Relaxed point defects in LaNi4Ge (Cmmm)

Each is one defect in a periodic cell, named by the atoms that it adds and removes. Nearby atoms may have rearranged, and its site needn't be the most stable one. Unless it was free, the lattice is the bulk crystal's, which may come from another functional.

One La vacancy (Ge8La7Ni32), relaxed in r2SCAN:
47
Lattice="5.1677 0 8.0374 -5.1677 0 8.0374 -5.1677 -8.3994 0" pbc="T T T"
La -2.584 -4.2 0
Ni -3.887 -6.283 2.025
Ni -1.281 -2.117 2.025
Ni -2.584 -7.02 4.019
La -2.584 -4.2 4.019
Ni -2.584 -1.379 4.019
La 0 0 3.975
Ni -5.168 -5.598 4.051
Ni 0 -2.802 4.051
Ni -1.281 -6.283 6.012
Ge -5.168 -4.19 6.045
Ge 0 -4.21 6.045
Ni -3.887 -2.117 6.012
Ni -6.477 -6.31 6.058
Ni -3.858 -6.31 6.058
Ni -1.309 -2.09 6.058
Ni 1.309 -2.09 6.058
Ge -2.623 0 6.054
Ge 2.623 0 6.054
Ni -7.938 -7.051 8.037
Ni -2.397 -7.051 8.037
Ni 0 -5.77 8.037
Ni -5.168 -5.577 8.037
La -2.584 -4.2 8.037
Ni 0 -2.822 8.037
Ni -5.168 -2.629 8.037
Ni -2.771 -1.349 8.037
Ni 2.771 -1.349 8.037
La 0 0 8.037
Ni -6.477 -6.31 10.016
Ni -3.858 -6.31 10.016
Ge -5.168 -4.19 10.03
Ge 0 -4.21 10.03
Ni -1.309 -2.09 10.016
Ni 1.309 -2.09 10.016
Ge -2.623 0 10.02
Ge 2.623 0 10.02
Ni -1.281 -6.283 10.063
Ni -3.887 -2.117 10.063
Ni -5.168 -5.598 12.024
Ni 0 -2.802 12.024
Ni -2.584 -7.02 12.056
La -2.584 -4.2 12.056
Ni -2.584 -1.379 12.056
La 0 0 12.1
Ni -3.887 -6.283 14.049
Ni -1.281 -2.117 14.049

One Ni vacancy (Ge8La8Ni31), relaxed in r2SCAN:
47
Lattice="5.1677 0 8.0374 -5.1677 0 8.0374 -5.1677 -8.3994 0" pbc="T T T"
Ni -3.863 -6.282 2.045
Ni -1.278 -2.094 2
Ni -2.584 -7.026 4.019
Ni -5.168 -5.598 4.027
La -2.584 -4.2 4.019
Ni 0 -2.816 4.017
Ni -2.584 -1.403 4.019
La 0 -0.018 4.025
Ni -6.454 -6.305 6.025
Ni -3.881 -6.305 6.025
Ni -1.305 -6.282 5.993
Ge -5.168 -4.197 6.048
Ge 0 -4.218 6.029
Ni -3.889 -2.094 6.038
Ni -1.299 -2.113 6.032
Ni 1.299 -2.113 6.032
Ge -2.593 -0.009 6.031
Ge 2.593 -0.009 6.031
La 0 -8.153 8.037
Ni -7.668 -7.026 8.037
Ni -2.667 -7.026 8.037
Ni -5.168 -5.604 8.037
La -2.53 -4.248 8.037
La 2.53 -4.248 8.037
Ni -5.168 -2.758 8.037
Ni 0 -2.818 8.037
Ni -2.642 -1.405 8.037
Ni 2.642 -1.405 8.037
La 0 -0.047 8.037
Ni -6.454 -6.305 10.05
Ni -3.881 -6.305 10.05
Ge -5.168 -4.197 10.027
Ge 0 -4.218 10.046
Ni -3.889 -2.094 10.037
Ni -1.299 -2.113 10.042
Ni 1.299 -2.113 10.042
Ge -2.593 -0.009 10.044
Ge 2.593 -0.009 10.044
Ni -1.305 -6.282 10.082
Ni -5.168 -5.598 12.047
La 0 -0.018 12.049
Ni -2.584 -7.026 12.056
La -2.584 -4.2 12.056
Ni 0 -2.816 12.058
Ni -2.584 -1.403 12.056
Ni -3.863 -6.282 14.03
Ni -1.278 -2.094 14.075

One Ge vacancy (Ge7La8Ni32), relaxed in r2SCAN:
47
Lattice="5.1677 0 8.0374 -5.1677 0 8.0374 -5.1677 -8.3994 0" pbc="T T T"
Ni -3.845 -6.277 1.966
Ni -1.305 -2.106 2.025
La -5.03 -8.332 3.945
Ni -5.256 -5.563 4.02
La -2.585 -4.452 4.02
Ni -0.075 -2.788 4.028
Ni -2.585 -1.431 4.02
Ge -2.585 -8.389 6.044
Ni -6.463 -6.299 6.026
Ge -5.158 -4.188 6.028
Ge -0.012 -4.188 6.028
Ni -3.867 -2.093 6.022
Ni -1.304 -2.093 6.022
Ni 1.28 -2.078 6.029
Ge -2.585 -0.002 5.996
Ni -3.895 -6.33 6.069
Ni -1.276 -6.33 6.069
Ni -7.753 -7.007 8.047
Ni -5.153 -5.564 8.039
Ni -0.018 -5.564 8.039
La -2.585 -4.163 8.042
Ni -5.183 -2.8 8.042
Ni 0.012 -2.8 8.042
Ni 2.582 -1.383 8.046
Ni -2.585 -7.002 8.051
Ni -2.585 -1.379 8.063
La -5.123 0 8.07
La -0.047 0 8.07
Ni -7.753 -8.371 10.04
Ni -6.493 -6.277 10.004
Ni -3.87 -6.281 10.046
Ni -1.301 -6.281 10.046
Ge -5.173 -4.182 10.054
Ge 0.002 -4.182 10.054
Ni -3.847 -2.098 10.059
Ni -1.323 -2.098 10.059
Ni 1.302 -2.106 10.062
Ge 2.582 0 10.071
La -5.308 -8.332 11.983
Ni -2.585 -1.388 12.041
Ni -2.585 -7.002 12.055
Ni -5.082 -5.563 12.058
La -2.585 -4.137 12.064
Ni 0.072 -2.788 12.065
Ni -3.876 -6.299 14.064
Ni -1.283 -2.078 14.066
La -2.585 -4.198 16.068
